Relaxed point defects in InSbMgTe (Pmn21)

Each is one defect in a periodic cell, named by the atoms that it adds and removes. Nearby atoms may have rearranged, and its site needn't be the most stable one. Unless it was free, the lattice is the bulk crystal's, which may come from another functional.

One interstitial H atom (HIn8Mg8Sb8Te8), relaxed in r2SCAN with the lattice free:
33
Lattice="9.1068 -0.06 6.5372 9.1069 0.06 -6.5372 0 9.1877 6.4522" pbc="T T T"
In 6.756 0.977 -3.303
In 11.406 0.977 -3.303
Sb 9.081 1.36 -1.742
Sb 4.514 1.221 -1.628
Sb 13.648 1.221 -1.627
Te 9.081 5.834 -1.427
Mg 4.66 3.578 -0.09
Mg 13.502 3.578 -0.09
In 9.081 8.379 -0.061
Mg 9.081 3.504 0.097
Te 2.447 3.261 1.577
Te 15.715 3.261 1.577
Sb 6.81 7.885 1.555
Sb 11.352 7.885 1.555
Te 6.812 3.395 1.699
Te 11.35 3.395 1.699
Mg 1.708 5.615 2.927
Mg 16.454 5.615 2.927
In 6.848 0.964 3.298
In 11.314 0.964 3.299
Mg 6.74 5.68 3.332
Mg 11.422 5.68 3.332
Te 4.321 5.74 4.739
Te 13.841 5.74 4.739
Te 9.081 5.782 4.893
Sb 9.081 1.415 5.01
In 4.501 8.092 6.408
In 13.661 8.092 6.408
In 9.081 8.288 6.365
Mg 9.081 3.929 7.017
Sb 6.829 7.929 8.032
Sb 11.333 7.929 8.032
H 9.081 5.305 8.426
